Relaxed surfaces of TiC (Fm-3m)

Miller indices refer to the conventional cell with roughly a = 4.3 Å. A slab's termination, or an adsorbate's site, needn't be the most stable one. Unless it was free, the lattice is the bulk crystal's, which may come from another functional.

A (100) slab (7 C and 7 Ti atoms), relaxed in r2SCAN:
14
Lattice="3.0602 0 0 0 3.0602 0 0 0 27.6832" pbc="T T F"
C 1.53 1.53 7.325
Ti 0 0 7.428
C 0 0 9.502
Ti 1.53 1.53 9.534
Ti 0 0 11.686
C 1.53 1.53 11.67
C 0 0 13.842
Ti 1.53 1.53 13.842
Ti 0 0 15.998
C 1.53 1.53 16.014
Ti 1.53 1.53 18.149
C 0 0 18.181
Ti 0 0 20.255
C 1.53 1.53 20.358
